Relaxed structures: Y3Pd8Au

In Y3Pd8Au, one Pd atom in 24 (site 4 of 4) was replaced by Cu or Ag. All runs used one cell of 36 atoms, in which the atoms and the lattice relaxed.

Y3Pd8Au (Cm), relaxed in r2SCAN:
{"group": "Cm", "cell": {"a": 9.256, "b": 5.342, "c": 9.335, "beta": 109.31}, "sites": [["Au", "2a", 0.1379, 0.5, 0.914], ["Pd", "2a", 0.0701, 0.5, 0.2114], ["Pd", "2a", 0.0701, 0, 0.7059], ["Pd", "2a", 0.3199, 0, 0.9586], ["Pd", "2a", 0.32, 0.5, 0.458], ["Pd", "4b", 0.3173, 0.2474, 0.7051], ["Pd", "4b", 0.3203, 0.2496, 0.2108], ["Y", "2a", 0.0212, 0.5, 0.5639], ["Y", "2a", 0.1297, 0, 0.3889], ["Y", "2a", 0.4974, 0.5, 0.9925]]}

Cu substituting for Pd (site 4 of 4) in Y3Pd8Au (Cm), 1 in 24, relaxed in r2SCAN (doubtful: the cells may differ in a second way, such as a distortion that only some of them made, so their differences needn't come from the stated change):
36
Lattice="-0.0606 -9.2592 -0.0181 -7.9279 4.5772 0.0361 2.6722 -1.5428 -8.8254" pbc="T T T"
Y -2.609 -1.592 -8.772
Y -5.301 -6.228 -8.731
Y 0 -6.202 -8.749
Pd -2.727 -4.62 -8.456
Pd -0.045 0.025 -8.456
Pd -5.296 -0.041 -8.409
Au 0.055 -3.13 -8.073
Au -5.271 -3.123 -7.994
Au -2.614 1.48 -7.994
Pd -1.354 -5.339 -6.277
Cu -4.005 -0.786 -6.278
Pd 1.264 -0.805 -6.277
Pd -0.061 -7.729 -6.201
Pd -4.008 -5.412 -6.183
Pd 1.383 -5.423 -6.175
Pd -2.77 -3.063 -6.223
Pd -1.416 -0.716 -6.223
Pd -5.223 1.444 -6.139
Y -0.053 -3.067 -5.028
Y -2.699 -7.693 -4.929
Y -5.359 -3.145 -4.911
Pd -2.835 -1.461 -4.07
Pd -0.123 -6.12 -4.044
Pd -5.372 3.096 -4.008
Y -2.659 -4.64 -3.418
Y -5.325 -0.023 -3.411
Y 0.006 -0.024 -3.418
Pd -1.235 -2.385 -2.059
Pd -3.914 -7.026 -2.018
Pd -6.543 -2.427 -2
Pd -1.271 -7.007 -1.789
Pd -5.239 -4.725 -1.77
Pd 0.058 -4.686 -1.789
Pd -3.898 -2.396 -1.791
Pd -2.557 -0.073 -1.791
Pd -6.523 2.223 -1.753

Cu substituting for Pd (site 4 of 4) in Y3Pd8Au (Cm), 1 in 24, relaxed in PBEsol (doubtful: the cells may differ in a second way, such as a distortion that only some of them made, so their differences needn't come from the stated change):
36
Lattice="-0.0384 -9.1697 -0.0152 -7.8836 4.5516 0.0304 2.6529 -1.5316 -8.7267" pbc="T T T"
Y 0.011 -6.134 -8.678
Y -2.597 -1.565 -8.702
Y -5.219 3.013 -8.647
Pd -0.024 -9.176 -8.368
Pd -2.641 -4.605 -8.353
Pd -5.243 -0.037 -8.329
Au 0.041 -3.088 -7.966
Au -5.231 -3.083 -7.914
Au -2.599 1.475 -7.914
Pd -0.026 -7.66 -6.16
Pd -1.315 -5.3 -6.171
Pd -2.717 -3.039 -6.177
Cu -3.956 -0.78 -6.218
Pd 1.279 -0.807 -6.171
Pd -1.38 -0.724 -6.177
Pd -3.955 -5.361 -6.145
Pd 1.396 -5.382 -6.132
Pd -5.178 1.438 -6.101
Y -2.646 -7.631 -4.857
Y -0.025 -3.05 -4.921
Y -5.29 -3.107 -4.842
Pd -0.036 -6.104 -4
Pd -2.771 -1.464 -4.037
Pd -5.269 3.039 -3.969
Y -2.634 -4.595 -3.388
Y -5.281 -0.015 -3.38
Y 0.009 -0.018 -3.388
Pd -3.944 -6.91 -1.864
Pd -1.29 -2.319 -1.947
Pd -1.313 -6.901 -1.815
Pd -5.256 -4.627 -1.799
Pd 0.007 -4.604 -1.813
Pd -6.563 -2.343 -1.849
Pd -3.927 -2.329 -1.808
Pd -2.6 -0.03 -1.808
Pd -6.547 2.251 -1.783

Cu substituting for Pd (site 4 of 4) in Y3Pd8Au (Cm), 1 in 24, relaxed in HSE06:
36
Lattice="-0.0891 -9.2848 -0.021 -7.9072 4.5652 0.0419 2.67 -1.5415 -8.8589" pbc="T T T"
Y -0.025 -6.222 -8.756
Y -2.6 -1.611 -8.791
Y -5.315 -6.255 -8.735
Pd -2.784 -4.612 -8.505
Pd -0.093 0.049 -8.505
Pd -5.335 -0.032 -8.446
Au 0.05 -3.141 -8.089
Au -5.284 -3.142 -7.997
Au -2.616 1.479 -7.997
Pd -1.392 -5.341 -6.324
Cu -4.029 -0.786 -6.321
Pd 1.234 -0.792 -6.324
Pd -0.108 -7.738 -6.213
Pd -4.044 -5.426 -6.192
Pd 1.338 -5.419 -6.181
Pd -2.805 -3.066 -6.236
Pd -1.443 -0.706 -6.236
Pd -5.241 1.448 -6.139
Y -0.093 -3.058 -5.073
Y -2.74 -7.7 -4.961
Y -5.393 -3.165 -4.94
Pd -0.206 -6.104 -4.05
Pd -2.888 -1.445 -4.075
Pd -5.419 3.127 -4.008
Y -2.675 -4.655 -3.417
Y -5.337 -0.031 -3.414
Y -0.002 -0.024 -3.417
Pd -3.842 -7.103 -2.161
Pd -1.156 -2.445 -2.194
Pd -6.461 -2.509 -2.14
Pd -3.824 -2.457 -1.752
Pd -2.48 -0.128 -1.752
Pd -1.208 -7.079 -1.741
Pd -5.165 -4.802 -1.72
Pd 0.127 -4.748 -1.744
Pd -6.427 2.161 -1.702

Ag substituting for Pd (site 4 of 4) in Y3Pd8Au (Cm), 1 in 24, relaxed in r2SCAN (doubtful: the cells may differ in a second way, such as a distortion that only some of them made, so their differences needn't come from the stated change):
36
Lattice="-0.0239 -9.2806 -0.0131 -8.0013 4.6196 0.0263 2.6887 -1.5523 -8.8267" pbc="T T T"
Y -5.326 -6.203 -8.732
Y 0.002 -6.214 -8.745
Pd -0.058 -9.26 -8.461
Pd 2.502 -4.543 -8.515
Pd -2.718 -4.628 -8.448
Au -5.294 -3.116 -8.033
Au 0.026 -3.113 -8.029
Au -2.631 1.495 -8.033
Ag -4.03 -0.771 -6.402
Pd -1.368 -5.404 -6.257
Pd 1.313 -0.76 -6.257
Pd -0.026 -7.748 -6.189
Pd -4.012 -5.412 -6.176
Pd 1.329 -5.4 -6.179
Pd -2.695 -3.111 -6.193
Pd -1.336 -0.758 -6.193
Pd -5.344 1.521 -6.153
Y -0.038 -3.076 -4.977
Y -2.685 -7.706 -4.941
Y -5.377 -3.13 -4.928
Pd -2.852 -1.451 -4.064
Pd -5.432 -6.156 -4.013
Pd -0.092 -6.145 -4.026
Y -0.013 -9.283 -3.431
Y -2.675 -4.656 -3.418
Y -5.375 0.005 -3.414
Pd -1.237 -2.384 -2.128
Pd -6.579 -2.392 -1.975
Pd -3.901 2.246 -1.975
Pd -1.261 -7.016 -1.788
Pd -5.263 -4.708 -1.775
Pd 0.072 -4.689 -1.781
Pd -3.913 -2.387 -1.791
Pd -2.572 -0.065 -1.791
Pd -6.587 2.255 -1.755
Y -5.254 -0.065 0.002

Ag substituting for Pd (site 4 of 4) in Y3Pd8Au (Cm), 1 in 24, relaxed in PBEsol (doubtful: the cells may differ in a second way, such as a distortion that only some of them made, so their differences needn't come from the stated change):
36
Lattice="-0.0074 -9.1908 -0.0086 -7.9484 4.589 0.0172 2.6636 -1.5378 -8.7337" pbc="T T T"
Y -5.285 -6.134 -8.674
Y 0.008 -6.144 -8.683
Pd 0 -9.189 -8.366
Pd -2.652 -4.605 -8.357
Pd 2.527 -4.524 -8.417
Au -5.267 -3.075 -7.95
Au -2.625 1.501 -7.95
Au 0.021 -3.077 -7.945
Ag -3.983 -0.765 -6.316
Pd 1.312 -9.951 -6.178
Pd -1.336 -5.361 -6.169
Pd -2.649 -3.084 -6.153
Pd -1.308 -0.761 -6.153
Pd -0.001 -7.676 -6.15
Pd -3.963 -5.36 -6.141
Pd 1.336 -5.357 -6.142
Pd -5.296 1.513 -6.124
Y -2.64 -7.639 -4.865
Y -5.315 -3.094 -4.856
Y -0.014 -3.057 -4.89
Pd -0.022 -6.117 -3.988
Pd -2.777 -1.462 -4.029
Pd -5.317 3.069 -3.971
Y 0.002 -9.195 -3.399
Y -2.646 -4.603 -3.39
Y -5.327 0.011 -3.383
Pd -1.284 -2.324 -2.009
Pd -6.589 -2.324 -1.856
Pd -3.937 2.271 -1.856
Pd -1.297 -6.915 -1.811
Pd -5.27 -4.619 -1.802
Pd 0.028 -4.615 -1.798
Pd -3.938 -2.323 -1.805
Pd -2.611 -0.026 -1.805
Pd -6.592 2.275 -1.78
Y -5.232 -0.044 -0.013

Ag substituting for Pd (site 4 of 4) in Y3Pd8Au (Cm), 1 in 24, relaxed in HSE06:
36
Lattice="-0.0497 -9.3053 -0.0168 -7.9841 4.6096 0.0337 2.6889 -1.5524 -8.8553" pbc="T T T"
Y -5.337 -6.234 -8.731
Y -0.014 -6.233 -8.748
Pd 2.459 -4.531 -8.555
Pd -2.775 -4.617 -8.492
Pd -0.083 0.045 -8.492
Au -5.303 -3.143 -8.028
Au 0.015 -3.12 -8.041
Au -2.624 1.497 -8.028
Ag -4.054 -0.771 -6.432
Pd -1.405 -5.406 -6.306
Pd 1.285 -0.747 -6.306
Pd -0.07 -7.756 -6.195
Pd -4.047 -5.424 -6.178
Pd 1.292 -5.398 -6.183
Pd -2.733 -3.111 -6.203
Pd -1.367 -0.744 -6.203
Pd -5.358 1.523 -6.149
Y -2.725 -7.713 -4.969
Y -5.411 -3.147 -4.952
Y -0.078 -3.067 -5.027
Pd -2.902 -1.436 -4.062
Pd -5.513 -6.147 -4.015
Pd -0.177 -6.125 -4.032
Y -2.693 -4.667 -3.418
Y -5.39 0.001 -3.424
Y 0.001 -0.001 -3.418
Pd -1.158 -2.443 -2.241
Pd -6.494 -2.466 -2.116
Pd -3.806 2.19 -2.116
Pd -1.196 -7.086 -1.741
Pd -5.189 -4.784 -1.724
Pd 0.141 -4.748 -1.737
Pd -3.834 -2.451 -1.747
Pd -2.489 -0.121 -1.747
Pd -6.496 2.194 -1.704
Y -5.248 -0.082 0.014
